Relaxed surfaces of LiAsTeO6 (R3)

Miller indices refer to the conventional cell with roughly a = 4.8 Å, c = 13.0 Å. A slab's termination, or an adsorbate's site, needn't be the most stable one. Unless it was free, the lattice is the bulk crystal's, which may come from another functional.

A (0001) slab (3 As, 3 Li, 18 O and 3 Te atoms), relaxed in r2SCAN with the first 9 atoms held:
27
Lattice="4.8993 0 0 -2.4497 4.243 0 0 0 26.5326" pbc="T T F"
Li 0 2.829 11.423
O 1.487 0.136 11.925
O 4.038 1.219 11.925
O 1.824 2.887 11.925
Te 2.45 1.414 12.976
O 3.044 0.002 14.156
O 0.929 1.606 14.156
O 3.376 2.636 14.156
As 0 2.829 15.11
Li 0 0 7.041
O -0.96 1.682 7.489
O 1.473 2.571 7.489
O -0.513 4.233 7.489
Te 0 2.829 8.665
O 0.599 1.408 9.858
O -1.529 3.02 9.858
O 0.931 4.057 9.858
As 0 0 10.811
Li 2.45 1.414 15.684
O -0.636 1.471 16.221
O 1.494 2.956 16.221
O -0.858 4.058 16.221
Te 0 0 17.277
O 3.372 0.144 18.44
O 0.889 1.251 18.44
O 3.089 2.848 18.44
As 2.45 1.414 19.256

A (02-21) slab (5 As, 5 Li, 30 O and 5 Te atoms), relaxed in r2SCAN with the first 18 atoms held:
45
Lattice="4.8993 0 0 -2.4497 8.7008 0 0 0 25.2675" pbc="T T F"
Li 0 7.93 10.717
O 1.824 8.436 10.741
As 2.45 2.868 11.317
O 0.926 1.896 11.352
O -0.963 3.983 11.362
O 0.594 6.163 11.858
Te 0 0.533 12.365
O 3.379 1.728 12.368
O -0.861 8.165 12.387
Li 0 3.235 12.81
O 1.824 3.741 12.834
O -1.523 5.901 13.445
As 0 6.873 13.41
O 1.487 7.989 13.455
O 0.594 1.467 13.951
O -0.861 3.469 14.48
Te 2.45 4.538 14.458
O 0.929 5.734 14.461
Li 2.552 4.341 5.904
O 0.836 4.502 6.258
O 3.495 2.99 6.665
As 0.009 3.579 7.341
O 1.805 8.421 8.01
O 0.78 2.257 8.069
Te 2.475 1.184 8.185
O -0.639 4.533 8.625
O 1.015 6.471 9.241
As 2.448 7.597 9.348
O -0.884 8.585 9.256
O 3.104 2.065 9.724
O 1.594 4.058 10.235
O -1.49 6.389 10.187
Te 0.063 5.187 10.304
O -0.59 7.652 14.971
O 3.346 1.146 15.076
As -0.097 2.14 15.452
O 1.339 3.179 15.641
O 2.732 5.183 16.176
Te 2.398 0.176 16.334
Li 1.092 6.178 16.37
O 0.641 0.78 16.529
O 3.979 2.669 17.041
Li 2.385 3.619 17.211
O 0.483 7.595 17.475
O 3.139 1.639 17.638

A (2-1-16) slab (14 As, 14 Li, 84 O and 14 Te atoms), relaxed in r2SCAN with the first 46 atoms held:
126
Lattice="8.4859 0 0 -2.8286 13.0276 0 0 0 25.6105" pbc="T T F"
As 7.072 2.295 10.864
Te 0 5.544 10.855
As 1.414 8.809 10.864
Te 2.829 12.058 10.855
O 6.935 0.447 11.011
O 1.278 6.961 11.011
O 1.609 0.371 11.077
O 4.438 6.884 11.077
O 4.184 0.193 11.233
O 7.013 6.707 11.233
Li 0 0.054 12.023
O 5.656 2.476 11.973
Li 2.829 6.568 12.023
O -0.002 8.99 11.973
O -0.192 2.225 12.193
O 3.022 2.227 12.192
O 2.637 8.739 12.193
O 5.85 8.741 12.192
As 2.829 0.453 12.478
Te 4.243 3.701 12.469
As 5.657 6.967 12.478
Te -1.414 10.215 12.469
O 5.521 5.118 12.625
O -0.136 11.632 12.625
O 0.195 5.042 12.692
O 3.023 11.556 12.692
O 2.77 4.864 12.847
O 5.599 11.378 12.847
O 1.413 0.634 13.587
Li 7.072 4.725 13.638
O 4.241 7.148 13.587
Li 1.414 11.239 13.638
O 4.051 0.382 13.808
O 7.265 0.384 13.806
O 1.607 6.898 13.806
O 6.88 6.896 13.808
Te 0 1.859 14.083
As 1.414 5.124 14.093
Te 2.829 8.373 14.083
As 4.243 11.638 14.093
O 1.278 3.276 14.239
O 4.107 9.789 14.239
O 4.438 3.199 14.306
O -1.219 9.713 14.306
O 7.013 3.022 14.462
O 1.356 9.536 14.462
O 1.485 8.266 6.745
O 4.495 0.781 7.049
O -1.094 7.39 7.038
O 7.123 4.487 7.147
Li 3.183 9.426 7.214
Li 2.343 6.348 7.297
O -1.31 10.138 7.276
O 1.422 10.862 7.255
O 1.049 1.322 7.439
Li 0.38 3.13 7.42
O 3.949 7.663 7.43
Te 0.053 9.022 7.536
Te 5.555 2.528 7.616
O 4.189 3.711 7.83
O 1.739 4.264 7.83
As 7.07 5.959 7.922
O 4.621 10.529 7.877
As 1.345 12.391 7.953
O 5.671 6.064 8.842
O -0.085 12.527 8.816
O -0.086 6.057 8.998
O 5.782 12.384 9.042
O 2.708 12.492 8.991
O 3.022 5.9 9.067
Te 1.324 0.857 9.193
As 2.696 4.113 9.25
Te 4.225 7.391 9.221
As 5.443 10.649 9.343
O 2.679 2.235 9.39
O 5.781 2.169 9.441
O 0.155 8.768 9.397
O 5.569 8.766 9.422
O -0.145 2.065 9.602
O 2.725 8.573 9.616
Li -1.414 8.447 10.439
Li 4.179 1.942 10.461
O 4.027 4.012 10.541
O 1.424 4.328 10.486
O -1.636 10.559 10.532
O 7.196 4.111 10.572
O 1.538 10.623 10.606
O 4.233 10.818 10.569
Li 2.867 2.886 15.169
O 0.049 5.294 15.226
O 5.818 5.047 15.33
O 2.699 5.136 15.345
O 0.178 11.548 15.305
O 2.883 11.804 15.253
Li 5.688 9.537 15.371
O 5.487 11.567 15.398
As 0.093 9.745 15.633
Te 7.054 6.48 15.723
Te 4.248 0.001 15.76
As 5.712 3.267 15.755
O -0.184 7.952 15.817
O 5.484 1.459 15.904
O 0.108 1.342 15.97
O 2.912 7.973 15.978
O 2.738 1.278 16.068
O 5.554 7.806 16.061
O 4.138 3.453 16.928
O 1.567 3.319 17.007
O 6.71 3.273 17.129
As 4.201 7.669 17.148
As 1.393 1.534 17.162
Te 2.802 4.768 17.178
O 0.433 9.808 17.258
Te 5.512 11.74 17.286
O 4.3 5.974 17.433
O -1.163 6.268 17.508
O 5.986 10.034 17.51
O -1.335 12.595 17.475
O 1.505 12.657 17.527
Li 0.469 7.334 17.744
Li 7.158 1.668 18.049
Li 0.269 11.456 18.092
O 4.19 12.66 18.054
O 1.724 5.799 18.172
O 3.909 8.557 18.449
O 0.652 1.627 18.637

A (31-42) slab (9 As, 9 Li, 54 O and 9 Te atoms), relaxed in r2SCAN with the first 30 atoms held:
81
Lattice="5.1407 0 0 0.9429 14.9946 0 0 0 24.4788" pbc="T T F"
O 4.607 0.169 10.403
O 4.482 8.555 10.603
Li 0.875 13.351 10.688
O 5.386 11.274 10.95
O 4.348 4.589 11.233
O 3.19 2.125 11.329
As 3.011 0.274 11.351
Te 0.922 7.778 11.353
O 3.936 13.461 11.355
O 2.743 11.015 11.561
O 1.676 4.406 11.76
Li 3.209 9.202 11.846
O 2.58 7.125 12.107
O 1.542 0.44 12.391
Te 3.257 3.629 12.511
O 1.13 9.312 12.513
As 1.147 11.12 12.508
O 1.326 12.97 12.486
O 5.078 6.866 12.718
O 4.011 0.257 12.918
Li 0.403 5.053 13.003
O 4.914 2.977 13.265
O 4.819 11.286 13.549
O 3.661 8.821 13.644
O 3.465 5.164 13.67
As 3.482 6.971 13.666
Te 1.394 14.475 13.668
O 2.272 2.717 13.876
O 2.148 11.103 14.076
Li 2.738 0.905 14.161
O 2.624 5.734 6.689
O 1.431 11.809 6.898
Li 1.165 7.459 7.151
Li 2.616 10.421 7.224
O 2.483 8.618 7.635
O 1.333 14.516 7.719
O 1.592 1.901 7.77
O 4.849 8.251 7.961
O 4.084 1.843 8.107
As 1.142 12.892 8.065
Te 3.327 5.355 8.285
O 4.99 4.567 8.475
O 4.721 12.862 8.82
Te 0.409 1.151 8.967
As 3.523 8.537 9.024
O 3.626 10.467 8.972
O 2.266 4.174 9.228
Li 2.779 2.322 9.294
O 3.272 6.738 9.449
O 2.124 12.688 9.497
O 2.068 0.41 9.821
O 0.802 6.22 10.14
O 2.026 8.779 10.138
O 0.595 2.659 10.245
Te 3.732 11.893 10.221
As 0.698 4.407 10.255
O 3.06 13.829 14.433
O 1.975 7.128 14.678
O 0.693 1.015 14.833
As 0.684 2.874 14.802
O 0.914 4.643 14.764
Te 3.755 10.338 14.757
O 4.48 6.919 15.233
O 5.635 13.528 15.168
O 5.415 9.639 15.44
O 4.303 3.085 15.78
O 3.356 0.573 15.852
As 4.018 13.626 15.878
Te 0.973 6.125 16.011
O 3.81 11.805 16.007
O 2.905 9.355 16.212
O 1.568 2.706 16.443
As 1.265 9.466 16.8
Te 3.26 2.077 16.944
O 2.412 5.556 17.024
Li 3.689 6.896 17.15
O 4.965 5.475 17.314
O 0.973 7.872 17.285
O 3.491 13.739 17.444
Li 2.681 11.971 17.68
O 1.253 10.681 17.897

A (2-1-16) slab (7 As, 7 Li, 42 O and 7 Te atoms), relaxed in r2SCAN with the first 23 atoms held:
63
Lattice="7.1015 0 0 -3.3801 7.7837 0 0 0 25.3919" pbc="T T F"
Te -1.364 5.575 10.636
As 2.179 5.572 10.645
O 3.929 6.183 10.792
O 6.121 1.328 10.859
O 5.258 3.761 11.014
O 2.577 4.201 11.754
Li 3.672 7.762 11.805
O 3.855 1.885 11.973
O 1.757 6.722 11.975
Te 2.016 2.417 12.25
As 5.559 2.414 12.26
O 0.208 3.025 12.406
O -0.981 5.954 12.473
O 1.536 0.603 12.629
O 5.957 1.043 13.369
Li -0.05 4.604 13.419
O 5.137 3.564 13.589
O 3.855 6.51 13.587
As -1.542 7.04 13.874
Te 2.016 7.043 13.865
O 0.208 7.651 14.021
O 2.399 2.796 14.087
O 1.536 5.229 14.243
O 4.407 3.776 6.854
O 0.084 4.657 6.867
Li 0.675 7.05 6.857
O 5.483 0.407 7.187
Te 2.43 4.074 7.426
O 1.947 2.342 7.689
As -1.229 4.056 7.688
O -0.78 7.626 7.651
O -0.753 2.719 8.588
O -1.776 5.24 8.799
O 0.488 0.374 8.9
Te 5.753 0.855 8.928
As 2.24 0.776 8.981
O 3.956 1.543 9.21
O 2.746 4.436 9.256
O 1.846 6.833 9.44
Li 3.647 3.053 10.201
O -0.846 7.365 10.324
O 1.8 2.078 10.389
O 0.46 4.947 10.451
Li 3.164 1.385 14.929
O -1.134 5.718 15.075
O 0.153 3.276 15.155
O 1.511 0.413 15.428
As 1.871 3.967 15.374
Te -1.666 3.904 15.457
O 3.624 4.454 15.605
O 2.41 7.213 15.782
O 4.647 1.907 15.869
As 5.424 0.739 16.797
O 1.7 4.182 17.02
Te 1.579 0.135 17.336
O -1.492 3.985 17.274
O 0.035 7.024 17.29
O -0.282 1.282 17.518
Li 3.658 4.797 17.553
Li 0.255 3.23 17.754
O 4.39 0.027 18.028
O -2.724 6.537 18.01
O 2.164 1.629 18.128

A (11-26) slab (7 As, 7 Li, 42 O and 7 Te atoms), relaxed in r2SCAN with the first 22 atoms held:
63
Lattice="7.1015 0 0 -3.3801 7.7837 0 0 0 25.3416" pbc="T T F"
O 2.219 2.357 10.664
O 0.89 5.225 10.731
Li 0.633 3.359 10.921
O -0.298 7.516 10.887
O 2.439 7.225 11.754
O 4.538 1.762 11.975
O 3.26 4.71 11.973
Te 2.699 1.172 12.089
As 6.242 1.169 12.08
O 0.89 0.599 12.345
O -1.161 5.515 12.279
O -0.298 2.89 12.501
Li -2.747 6.517 12.535
O 2.439 2.599 13.369
O 3.26 0.084 13.587
O 1.158 4.92 13.589
Te -0.681 4.33 13.704
As 2.862 4.327 13.694
O 5.94 0.889 13.893
O 4.612 3.757 13.96
Li 4.354 1.891 14.149
O 3.423 6.048 14.115
O 0.993 7.436 6.755
O 3.68 6.475 6.917
O 2.752 2.918 7.142
Li 3.802 4.481 7.134
O -1.543 3.854 7.38
Te -0.915 7.25 7.366
As 2.52 7.459 7.544
O 6.453 1.265 7.559
O 2.03 0.816 8.554
O -0.491 6.054 8.722
As 2.503 2.623 8.786
Te -1.097 2.81 8.784
O 0.777 3.22 8.806
O 4.253 2 9.077
O 2.079 7 9.133
O 3.039 4.418 9.182
Li 4.648 0.559 10.171
O -1.304 4.088 10.223
O -0.604 1.522 10.296
O -2.576 6.419 10.301
Te 2.719 5.736 10.501
As -0.857 5.795 10.515
O -1.002 5.719 14.957
O 1.136 0.325 15.055
O -0.107 3.132 15.074
As -0.58 7.445 15.341
Te 3.053 7.45 15.364
O 2.504 4.094 15.545
O 1.222 6.896 15.594
O 3.494 1.395 15.741
O 6.1 1.175 16.723
As -0.511 2.845 16.715
O 4.899 3.454 16.687
Te 3.059 2.853 16.827
O 3.519 6.547 16.911
O -0.789 7.126 17.038
O 1.253 2.093 17.07
Li 0.565 5.773 17.221
Li 0.989 0.083 17.69
O -0.038 4.027 17.802
O 3.093 3.113 18.607

A (01-15) slab (10 As, 10 Li, 60 O and 10 Te atoms), relaxed in r2SCAN with the first 36 atoms held:
90
Lattice="8.6275 0 0 -2.7822 9.3954 0 0 0 25.2683" pbc="T T F"
O 5.316 3.16 10.701
O 3.925 7.858 10.701
As 6.529 4.488 10.881
As 5.138 9.186 10.881
O 0.599 1.076 11.196
O -0.792 5.773 11.196
O 4.602 0.743 11.533
O 3.211 5.44 11.533
O 7.614 3.259 11.758
O 6.223 7.957 11.758
Te 0.83 2.801 11.993
Te -0.561 7.498 11.993
Li 6.366 1.885 12.133
Li 4.975 6.583 12.133
O 2.682 2.383 12.368
O 1.29 7.081 12.368
O 7.182 0.224 12.532
O 5.791 4.922 12.532
O 1.143 4.479 12.903
O -0.248 9.177 12.903
As 3.747 1.11 13.083
As 2.356 5.807 13.083
O 5.053 2.395 13.397
O 3.662 7.092 13.397
O 0.428 2.062 13.735
O -0.963 6.759 13.735
O 3.441 4.578 13.959
O 2.05 9.276 13.959
Te 5.285 4.12 14.195
Te 3.894 8.817 14.195
Li 2.193 3.204 14.334
Li 0.802 7.902 14.334
O 7.136 3.702 14.57
O 5.745 8.4 14.57
O 3.009 1.543 14.734
O 1.618 6.241 14.734
O 6.659 4.58 6.599
O 7.376 0.587 7.019
O 2.971 2.8 7.137
Li 4.755 3.586 7.145
Te 0.435 0.225 7.556
O 0.996 4.321 7.594
Li 3.354 8.735 7.584
O 0.207 8.795 7.587
Te -0.738 4.872 7.86
O 4.031 6.996 8.045
O 5.418 2.099 8.08
O -0.668 6.641 8.327
O 0.855 1.858 8.482
As 2.229 3.085 8.632
O 3.405 4.473 8.93
As 0.776 7.926 8.877
O 2.158 9.031 9.121
O -2.582 8.829 9.314
O 7.351 3.949 9.368
O 1.678 6.525 9.413
O 3.136 1.849 9.629
Te 3.7 6.226 9.649
Te 5.035 1.495 9.758
Li 1.82 0.606 9.947
O 5.544 5.754 10.081
O 6.897 1.071 10.162
O 1.329 3.6 10.278
O -0.097 8.35 10.331
Li 1.082 5.375 10.785
O 6.996 1.064 15.139
O 5.504 5.785 15.066
As -0.529 2.503 15.317
As -1.889 7.077 15.358
O 0.938 3.639 15.55
O -0.321 8.383 15.673
O 4.817 3.24 15.834
O 3.353 7.997 15.849
O -0.761 5.851 16.103
Te 2.597 0.716 16.361
Te 1.049 5.342 16.455
O 0.833 0.949 16.702
O 2.976 5.037 16.837
O 7.6 2.633 16.939
O 6.139 7.474 16.902
O 4.298 0.319 17.186
As 3.978 3.71 17.26
As 2.549 8.297 17.322
O 2.875 2.379 17.415
O 1.418 7.034 17.471
Li 5.39 9.071 17.595
Li 7.085 4.182 17.962
O 0.435 4.627 18.036
O 5.055 4.019 18.428
O 3.646 8.632 18.462

A (02-21) slab (10 As, 10 Li, 60 O and 10 Te atoms), relaxed in r2SCAN with the first 30 atoms held:
90
Lattice="9.0391 0 0 2.6555 9.432 0 0 0 24.7477" pbc="T T F"
O 7.099 2.474 10.809
O 8.427 7.19 10.809
O 2.076 0.995 11.319
O 9.42 3.333 11.338
Te 1.84 4.572 11.317
O 3.403 5.711 11.319
O 10.748 8.049 11.338
Te 3.168 9.288 11.317
O 4.434 1.946 11.786
Li 4.442 3.839 11.762
O 5.762 6.662 11.786
Li 5.769 8.555 11.762
O 8.615 1.12 12.407
As 7.944 2.853 12.361
O 7.421 4.583 12.397
O 9.942 5.836 12.407
As 9.272 7.569 12.361
O 8.749 9.299 12.397
O 2.579 3.746 12.902
O 3.907 8.462 12.902
Te 5.032 1.128 13.41
O 6.595 2.268 13.413
O 4.901 4.605 13.431
Te 6.36 5.844 13.41
O 7.923 6.984 13.413
O 6.229 9.321 13.431
Li 7.634 0.396 13.855
O 8.953 3.219 13.879
Li 8.961 5.112 13.855
O 10.281 7.935 13.879
O 2.07 6.413 6.245
O 5.088 7.221 6.321
Te 3.462 7.145 7.059
Li 6.378 5.976 7.272
O 2.876 9.023 7.303
O 9.72 3.928 7.462
Li 4.247 1.137 7.628
O 6.112 4.09 7.609
O 7.434 8.825 7.659
O 7.372 1.718 7.887
O 8.407 6.47 7.96
As 8.078 0.311 8.399
Li 1.923 2.871 8.403
As 9.092 5.005 8.499
O 2.727 1.262 8.71
O 3.634 6.174 8.665
O 9.821 8.423 8.896
O 4.981 2.067 9.191
Te 6.381 3.324 9.235
O 6.132 6.813 9.168
Te 7.705 7.984 9.222
O 7.914 4.452 9.567
O 9.061 0.782 9.697
O 10.296 5.473 9.662
Li 2.079 7.103 9.776
As 3.422 1.517 10.245
O 2.794 3.332 10.17
O 4.112 8.011 10.217
O 5.312 4.572 10.254
As 4.805 6.289 10.311
O 6.87 9.242 10.387
O 2.835 5.911 14.34
O 1.613 1.119 14.399
O 4.154 2.366 14.543
O 5.455 7.105 14.514
As 4.776 8.85 14.473
As 3.464 4.238 14.57
O 5.754 0.24 14.969
O 6.988 4.983 15.026
O 8.071 1.28 15.41
O 1.949 3.741 15.432
O 9.262 6.113 15.391
Te 10.994 7.109 15.539
O 3.402 8.372 15.521
Te 0.691 2.345 15.553
O 4.318 4.387 16.031
O 5.828 9.085 16.035
As 6.785 0.623 16.335
As 8.084 5.321 16.304
Li 4.635 2.599 16.514
O 9.93 8.47 16.685
O 8.55 3.822 16.823
O 1.145 1.696 17.147
O 2.224 6.302 17.112
O 6.064 1.637 17.364
Li 3.81 5.498 17.422
O 7.373 6.402 17.403
Te 6.12 7.978 17.534
O 4.703 7.053 18.073
O 7.074 9 18.608

A (21-37) slab (9 As, 9 Li, 54 O and 9 Te atoms), relaxed in r2SCAN with the first 31 atoms held:
81
Lattice="8.6275 0 0 -1.1102 8.5558 0 0 0 25.3626" pbc="T T F"
O 0.334 3.337 10.757
O 1.692 5.525 10.979
Te 7.786 1.848 11.134
O -0.467 7.257 11.122
O 6.329 5.121 11.212
O 4.264 6.785 11.342
O 6.652 0.393 11.647
Li 6.366 7.246 11.725
As 3.747 8.473 11.73
O 2.006 8.045 11.965
O 4.474 1.678 12.188
O 2.316 3.41 12.33
Te 0.83 6.556 12.343
O 0.484 1.274 12.421
O 7.046 2.938 12.551
Li 0.521 3.399 12.934
As 6.529 4.625 12.939
O -0.303 5.101 12.856
O 4.789 4.198 13.174
O 6.147 6.386 13.397
O 3.988 8.118 13.539
Te 3.613 2.709 13.552
O 2.156 5.982 13.63
O 0.091 7.646 13.76
As 0.684 0.778 14.148
O 2.479 1.254 14.064
Li 2.193 8.107 14.143
O 7.571 0.351 14.383
O 0.301 2.539 14.606
O 6.77 4.271 14.748
Te 5.285 7.417 14.76
O 1.091 5.456 6.297
O 6.478 1.606 7.162
Li 8.462 1.216 7.252
O 2.09 1.411 7.34
O -0.924 7.928 7.637
O 8.106 3.265 7.742
Te 0.52 4.771 7.822
As 6.135 2.801 8.223
O 4.362 2.489 8.406
O 5.879 4.523 8.386
O 3.785 6.258 8.662
Te 3.095 1.093 8.799
O 1.983 4.132 8.81
O -0.286 5.809 9.11
O 1.132 7.98 9.24
As -0.716 7.619 9.298
O 6.184 7.148 9.546
O -0.041 0.834 9.719
Te 5.008 5.639 9.845
Li 2.522 6.887 9.835
O 4.565 0.352 9.918
O 6.447 2.516 9.94
O 2.51 2.047 10.288
O 3.893 4.187 10.512
Li 4.666 2.512 10.559
As 2.099 3.79 10.593
O 5.003 2.09 14.724
O 2.82 3.743 14.959
As 2.351 5.422 15.412
O 4.192 5.991 15.355
O 0.547 5.143 15.531
O 1.994 7.273 15.804
O 0.924 0.435 16.014
Te 8.088 3.593 15.951
O 6.641 7.001 16.108
O 4.581 8.551 16.302
As 5.184 1.7 16.382
O 6.984 2.071 16.419
Li 7.759 0.416 16.634
O 3.425 1.249 16.594
O 2.608 5.127 17.112
Te 1.226 8.359 17.107
O 6.947 4.495 17.275
O 0.587 3.187 17.377
As 6.78 6.152 17.634
O 4.932 2.735 17.68
Li 4.378 4.656 17.671
Li 0.962 4.961 18.005
O -0.33 6.676 18.138
O 5.408 6.232 18.513

A (11-29) slab (9 As, 9 Li, 54 O and 9 Te atoms), relaxed in r2SCAN with the first 29 atoms held:
81
Lattice="8.4859 0 0 -1.4143 8.5108 0 0 0 26.3772" pbc="T T F"
As 5.657 6.149 11.193
Li 0 6.454 11.715
O 1.551 7.539 11.664
O 6.877 7.451 11.715
Te 0 0.842 11.821
O 4.301 7.247 11.834
O 2.83 3.039 11.905
O 0.192 2.75 12.074
O 5.464 2.753 12.072
As 1.414 4.033 12.428
O 5.794 5.423 12.899
Li 4.243 4.338 12.951
O 2.634 5.336 12.95
O 7.073 0.924 13.14
O 0.059 5.132 13.07
Te 2.829 7.237 13.057
O 1.221 0.637 13.308
O 4.434 0.635 13.309
As 5.657 1.918 13.664
O 1.551 3.308 14.135
Li 0 2.223 14.186
O 6.877 3.221 14.186
O 4.301 3.017 14.305
Te 7.072 5.122 14.292
O 1.416 7.319 14.376
O 4.05 7.033 14.543
O 7.263 7.03 14.545
As 0 8.314 14.899
O 5.794 1.193 15.37
O 7.501 2.211 7.125
O 4.439 6.202 7.097
Li 5.714 4.708 7.618
O -0.131 1.097 7.846
O 7.574 5.145 7.831
O 5.797 0.652 8.179
O 2.753 0.368 8.369
Te 4.204 7.364 8.435
Li 1.729 1.956 8.453
As 7.145 1.973 8.847
O 3.05 3.285 9.063
O 5.771 3.031 9.191
O -0.021 3.092 9.401
Te -0.125 5.016 9.447
O 5.64 6.886 9.537
O 2.763 6.972 9.493
O 0.176 6.887 9.626
As 1.38 8.285 9.913
O 7.154 1.067 10.418
O 1.39 0.825 10.518
O 4.11 1.035 10.523
Te 4.139 2.97 10.463
O 1.229 4.899 10.83
O 4.442 4.901 10.775
O 7.028 5.082 10.766
Li 5.63 0.62 11.418
Li 4.258 0.085 15.379
O 2.667 1.089 15.422
O 0.103 0.959 15.523
Te 2.814 2.991 15.509
O 2.965 4.892 15.517
O 5.697 5.241 15.639
O -0.095 4.814 15.663
As 4.115 6.03 16.124
O 0.136 7.583 16.633
Te 7.094 0.993 16.739
O 2.915 7.377 16.746
O 1.418 2.939 16.855
O 4.12 2.864 16.911
O 5.783 7.748 17.104
O 7.464 2.718 17.342
As 0.217 4.219 17.255
O 1.634 5.211 17.739
O 4.449 5.62 17.718
Li 6.281 5.957 17.791
Te 1.435 7.218 17.939
O 5.707 1.055 18.173
O 3.051 0.76 18.4
As 4.248 1.938 18.385
O -0.787 4.929 18.368
Li 3.337 4.511 18.656
O 4.128 3.038 19.579

A (3-1-24) slab (8 As, 8 Li, 48 O and 8 Te atoms), relaxed in r2SCAN with the first 27 atoms held:
72
Lattice="5.1407 0 0 -0.4715 12.0922 0 0 0 25.6453" pbc="T T F"
O 4.443 1.877 10.699
Te 2.785 0.91 10.942
As 2.539 6.96 10.948
O 0.733 11.935 11.11
Li 2.266 4.088 11.156
O -0.088 9.493 11.338
O 3.405 11.483 11.436
O 4.135 6.501 11.783
O 2.522 8.442 11.982
O 1.637 5.938 12.135
Te -0.021 4.971 12.377
As -0.267 11.021 12.383
O 3.539 3.904 12.545
Li 4.601 8.149 12.592
O 2.718 1.462 12.774
O 1.07 3.452 12.872
O 1.329 10.562 13.219
O 0.187 0.41 13.418
O 3.971 9.999 13.57
As 2.539 2.99 13.818
Te 2.314 9.032 13.813
Li 2.266 0.117 14.027
O 0.733 7.965 13.981
O -0.088 5.523 14.209
O 3.405 7.513 14.307
O 4.135 2.531 14.654
O 2.522 4.472 14.853
O 3.424 5.605 6.614
Li 1.72 8.526 6.767
O 2.357 10.368 6.935
O 2.309 6.549 7.268
O 0.181 8.36 7.762
O 1.009 4.121 8.08
Te 2.66 4.866 8.192
O 0.342 1.602 8.304
O 3.766 3.407 8.452
As 2.643 10.725 8.49
O 2.765 0.248 9.035
O 4.282 10.536 8.968
Li 0.618 0.041 9.16
As 0.151 2.806 9.416
Te 0.044 8.804 9.504
O 1.689 9.869 9.602
O 3.519 7.872 9.703
O 2.836 5.431 9.956
O 1.035 7.274 10.084
O 1.841 2.442 10.336
O 0.213 4.338 10.515
O 1.677 1.893 15.039
Te -0.012 1.038 15.209
As -0.26 7.027 15.279
O 3.081 12.013 15.316
Li 4.477 4.253 15.4
O 2.241 9.565 15.745
O 0.499 11.522 15.807
O 1.254 6.579 16.151
O 4.755 8.449 16.4
As 2.065 11.126 16.419
O 3.936 5.964 16.452
O 0.677 3.872 16.659
Te 2.245 5.045 16.73
O 5.008 1.407 17.112
O 3.32 3.408 17.15
As 4.855 3.079 17.917
O 2.363 11.52 17.952
Te 0.224 8.487 18.224
Li 4.198 11.789 18.314
O 2.012 8.416 18.402
O 2.064 5.37 18.493
O -0.248 10.179 18.574
Li 2.778 6.909 19.185
O 4.587 7.265 19.288

A (01-15) slab (5 As, 5 Li, 30 O and 5 Te atoms), relaxed in r2SCAN with the first 16 atoms held:
45
Lattice="4.8993 0 0 2.4497 8.2724 0 0 0 24.9307" pbc="T T F"
O 3.379 5.995 10.701
As 2.45 7.535 10.881
O 4.038 0.88 11.196
O 5.494 4.623 11.533
O 3.936 8.226 11.758
Te 2.45 1.591 11.993
Li 4.899 6.64 12.133
O 3.376 3.248 12.368
O 6.724 6.951 12.532
O 0.929 2.368 12.903
As 4.899 3.908 13.083
O 4.038 5.525 13.397
O 3.044 0.996 13.735
O 1.487 4.599 13.959
Te 2.45 6.237 14.195
Li 2.45 3.013 14.334
O 6.642 7.116 6.841
O 0.747 1.641 7.067
O 2.858 3.372 7.125
Li 2.666 5.337 7.197
Te 4.57 0.367 7.691
O 4.278 5.837 8.119
O 3.13 1.183 8.588
As 2.641 3.015 8.71
O 1.614 4.493 8.972
O 0.578 0.041 9.351
O 4.07 3.467 9.625
Te 4.901 5.257 9.7
Li 4.987 1.945 10.029
O 5.846 6.916 10.146
O 1.84 2.346 10.324
O 3.279 7.962 14.529
O 4.252 3.342 14.856
O 5.778 6.916 14.993
As 2.373 0.118 15.176
O 1.679 2.215 15.669
O 3.161 5.687 15.871
Te 5.085 2.866 16.52
O 2.443 0.071 16.808
O 5.887 4.506 17.218
As 2.624 5.077 17.38
O 3.515 3.635 17.526
O 4.813 1.468 17.602
Li 3.318 8.099 17.888
O 2.744 6.258 18.48
